Relaxed structures: F-43m TmNiSb(110) on R-3m RbErO2(10-14)

3 cells of TmNiSb(110) on 3 of RbErO2(10-14), with [1-1-2] along [20-2-1]; the film is strained by −0.7% and −4.8% in the plane and +2.2% along its normal. The learned potential PET-MAD placed the film on the substrate, for up to three pairs of terminations. DFT then relaxed up to 6 Å on each side of the interface, with the rest of the substrate held and the rest of the film rigid, and the same atoms of each slab alone.

The interface (24 Er, 30 Ni, 48 O, 24 Rb, 30 Sb and 30 Tm atoms), relaxed in r2SCAN+rVV10:
186
Lattice="0 7.5799 0 -10.2743 0 0 0 0 56" pbc="T T F"
Rb -8.554 4.24 6.917
Rb -5.13 4.24 6.917
Rb -1.705 4.24 6.917
O -6.853 6.588 7.221
O -3.428 6.588 7.221
O -0.004 6.588 7.221
Er -8.564 0.403 7.491
Er -5.139 0.403 7.491
Er -1.714 0.403 7.491
O -6.852 1.973 7.599
O -3.427 1.973 7.599
O -0.002 1.973 7.599
O -8.563 0.576 9.674
O -5.138 0.576 9.674
O -1.713 0.576 9.674
Er -6.85 2.123 9.882
Er -3.426 2.123 9.882
Er -0.001 2.123 9.882
Rb -10.272 5.798 9.881
Rb -6.847 5.798 9.881
Rb -3.422 5.798 9.881
O -8.563 3.577 10.168
O -5.138 3.577 10.168
O -1.714 3.577 10.168
O -6.849 2.153 12.229
O -3.425 2.153 12.229
O 0 2.153 12.229
Er -8.562 3.633 12.483
Er -5.137 3.633 12.483
Er -1.712 3.633 12.483
Rb -8.562 7.423 12.483
Rb -5.137 7.423 12.483
Rb -1.712 7.423 12.483
O -6.849 5.113 12.736
O -3.425 5.113 12.736
O 0 5.113 12.736
O -8.562 3.7 14.759
O -5.137 3.7 14.759
O -1.712 3.7 14.759
Rb -6.849 1.39 15.013
Rb -3.425 1.39 15.013
Rb 0 1.39 15.013
Er -6.849 5.18 15.013
Er -3.425 5.18 15.013
Er 0 5.18 15.013
O -8.562 6.66 15.267
O -5.137 6.66 15.267
O -1.712 6.66 15.267
O -6.849 5.248 17.29
O -3.425 5.248 17.29
O 0 5.248 17.29
Rb -8.562 2.938 17.543
Rb -5.137 2.938 17.543
Rb -1.712 2.938 17.543
Er -8.562 6.728 17.543
Er -5.137 6.728 17.543
Er -1.712 6.728 17.543
O -6.849 0.628 17.797
O -3.425 0.628 17.797
O 0 0.628 17.797
O -8.562 6.795 19.82
O -5.137 6.795 19.82
O -1.712 6.795 19.82
Er -6.849 0.695 20.073
Er -3.425 0.695 20.073
Er 0 0.695 20.073
Rb -6.849 4.485 20.073
Rb -3.425 4.485 20.073
Rb 0 4.485 20.073
O -8.562 2.175 20.327
O -5.137 2.175 20.327
O -1.712 2.175 20.327
O -6.816 0.773 22.334
O -3.471 0.775 22.345
O -10.271 0.749 22.35
Er -5.136 2.239 22.466
Rb -5.114 6.029 22.536
Er -8.57 2.226 22.626
Er -1.724 2.217 22.646
Rb -8.57 6.086 22.737
Rb -1.718 6.083 22.775
O -6.815 3.674 22.917
O -3.479 3.662 22.933
O -0.002 3.727 22.913
O -8.508 2.311 24.791
O -1.77 2.304 24.814
O -5.163 5.221 24.977
Er -6.838 3.841 25.144
Rb -6.698 0.053 25.228
Er -0.032 3.629 25.166
Er -3.447 3.905 25.183
O -1.614 5.19 25.446
Rb -3.402 0.063 25.491
Rb -10.105 0.105 25.552
O -8.568 5.061 25.848
O -5.165 2.497 25.85
Ni -1.448 4.827 27.409
Tm -5.345 2.538 28.029
Tm -8.904 5.143 27.965
Sb -0.356 2.546 28.238
Sb -3.825 5.17 28.3
Sb -7.2 0.13 28.45
Ni -8.007 2.646 28.43
Ni -4.572 0.062 28.568
Tm -1.905 7.452 28.651
Tm -1.871 4.047 30.433
Sb -7.092 3.993 30.461
Tm -8.786 1.49 30.617
Sb -3.689 1.5 30.557
Ni -1.134 1.452 30.637
Ni -4.522 3.94 30.578
Ni -7.942 6.446 30.639
Tm -5.346 6.491 30.64
Sb -0.165 6.505 30.728
Sb -7.112 0.168 32.844
Ni -4.534 0.187 32.846
Tm -1.951 0.195 32.842
Ni -7.96 2.692 32.84
Tm -5.375 2.717 32.806
Sb -0.282 2.725 32.822
Tm -8.748 5.201 32.849
Sb -3.661 5.206 32.819
Ni -1.099 5.227 32.849
Sb -3.678 1.444 35.074
Ni -1.104 1.44 35.075
Tm -8.775 1.453 35.074
Sb -7.103 3.971 35.074
Ni -4.529 3.967 35.075
Tm -1.925 3.98 35.074
Ni -7.954 6.493 35.075
Tm -5.35 6.506 35.074
Sb -0.253 6.498 35.074
Sb -7.103 0.181 37.327
Ni -4.529 0.177 37.328
Tm -1.925 0.19 37.327
Ni -7.954 2.704 37.328
Tm -5.35 2.716 37.327
Sb -0.253 2.708 37.327
Tm -8.775 5.243 37.327
Sb -3.678 5.234 37.327
Ni -1.104 5.23 37.328
Sb -3.678 1.444 39.58
Ni -1.104 1.44 39.58
Tm -8.775 1.453 39.58
Sb -7.103 3.971 39.58
Ni -4.529 3.967 39.58
Tm -1.925 3.98 39.58
Ni -7.954 6.493 39.58
Tm -5.35 6.506 39.58
Sb -0.253 6.498 39.58
Sb -7.103 0.181 41.832
Ni -4.529 0.177 41.833
Tm -1.925 0.19 41.833
Ni -7.954 2.704 41.833
Tm -5.35 2.716 41.833
Sb -0.253 2.708 41.832
Tm -8.775 5.243 41.833
Sb -3.678 5.234 41.832
Ni -1.104 5.23 41.833
Sb -3.678 1.444 44.085
Ni -1.104 1.44 44.086
Tm -8.775 1.453 44.086
Sb -7.103 3.971 44.085
Ni -4.529 3.967 44.086
Tm -1.925 3.98 44.086
Ni -7.954 6.493 44.086
Tm -5.35 6.506 44.086
Sb -0.253 6.498 44.085
Sb -7.101 0.193 46.394
Ni -4.542 0.15 46.377
Tm -1.922 0.184 46.367
Ni -7.967 2.677 46.377
Tm -5.347 2.711 46.367
Sb -0.252 2.72 46.394
Tm -8.771 5.238 46.367
Sb -3.677 5.247 46.394
Ni -1.117 5.203 46.377
Ni -1.133 1.389 48.484
Ni -4.557 3.916 48.484
Ni -7.982 6.443 48.484
Tm -8.743 1.492 48.712
Tm -1.894 4.019 48.712
Tm -5.319 6.545 48.712
Sb -3.67 1.5 48.767
Sb -7.094 4.027 48.767
Sb -0.245 6.554 48.767

The strained slab of F-43m TmNiSb(110) alone (30 Ni, 30 Sb and 30 Tm atoms), relaxed in r2SCAN+rVV10:
90
Lattice="0 7.5799 0 -10.2743 0 0 0 0 34.56" pbc="T T F"
Sb -7.178 0.199 7.059
Sb -0.328 2.726 7.059
Sb -3.753 5.252 7.059
Tm -1.986 0.189 7.195
Tm -5.411 2.715 7.195
Tm -8.836 5.242 7.195
Ni -4.606 0.156 7.384
Ni -8.031 2.683 7.384
Ni -1.181 5.21 7.384
Tm -8.818 1.45 9.416
Ni -1.171 1.396 9.438
Sb -3.717 1.461 9.422
Ni -4.596 3.923 9.438
Sb -7.142 3.987 9.422
Tm -1.968 3.976 9.416
Ni -8.021 6.449 9.438
Tm -5.393 6.503 9.416
Sb -0.292 6.514 9.422
Sb -7.155 0.175 11.674
Ni -4.574 0.182 11.681
Tm -1.98 0.183 11.672
Ni -7.999 2.708 11.681
Tm -5.404 2.71 11.672
Sb -0.305 2.702 11.674
Tm -8.829 5.237 11.672
Sb -3.73 5.229 11.674
Ni -1.15 5.235 11.681
Sb -3.726 1.445 13.919
Ni -1.152 1.44 13.919
Tm -8.823 1.453 13.919
Sb -7.151 3.971 13.919
Ni -4.577 3.967 13.919
Tm -1.973 3.98 13.919
Ni -8.002 6.494 13.919
Tm -5.398 6.506 13.919
Sb -0.301 6.498 13.919
Sb -7.151 0.181 16.171
Ni -4.577 0.177 16.172
Tm -1.973 0.19 16.172
Ni -8.002 2.704 16.172
Tm -5.398 2.716 16.172
Sb -0.301 2.708 16.171
Tm -8.823 5.243 16.172
Sb -3.726 5.235 16.171
Ni -1.152 5.23 16.172
Sb -3.726 1.445 18.424
Ni -1.152 1.44 18.425
Tm -8.823 1.453 18.424
Sb -7.151 3.971 18.424
Ni -4.577 3.967 18.425
Tm -1.973 3.98 18.424
Ni -8.002 6.494 18.425
Tm -5.398 6.506 18.424
Sb -0.301 6.498 18.424
Sb -7.151 0.181 20.677
Ni -4.577 0.177 20.678
Tm -1.973 0.19 20.677
Ni -8.002 2.704 20.678
Tm -5.398 2.716 20.677
Sb -0.301 2.708 20.677
Tm -8.823 5.243 20.677
Sb -3.726 5.235 20.677
Ni -1.152 5.23 20.678
Sb -3.726 1.445 22.93
Ni -1.152 1.44 22.931
Tm -8.823 1.453 22.93
Sb -7.151 3.971 22.93
Ni -4.577 3.967 22.931
Tm -1.973 3.98 22.93
Ni -8.002 6.494 22.931
Tm -5.398 6.506 22.93
Sb -0.301 6.498 22.93
Sb -7.149 0.194 25.238
Ni -4.59 0.15 25.222
Tm -1.97 0.184 25.212
Ni -8.015 2.677 25.222
Tm -5.395 2.711 25.212
Sb -0.3 2.72 25.238
Tm -8.819 5.238 25.212
Sb -3.725 5.247 25.238
Ni -1.165 5.204 25.222
Ni -1.181 1.39 27.329
Ni -4.605 3.916 27.329
Ni -8.03 6.443 27.329
Tm -8.791 1.492 27.556
Sb -3.717 1.501 27.611
Sb -7.142 4.027 27.611
Tm -1.942 4.019 27.556
Tm -5.367 6.546 27.556
Sb -0.293 6.554 27.611
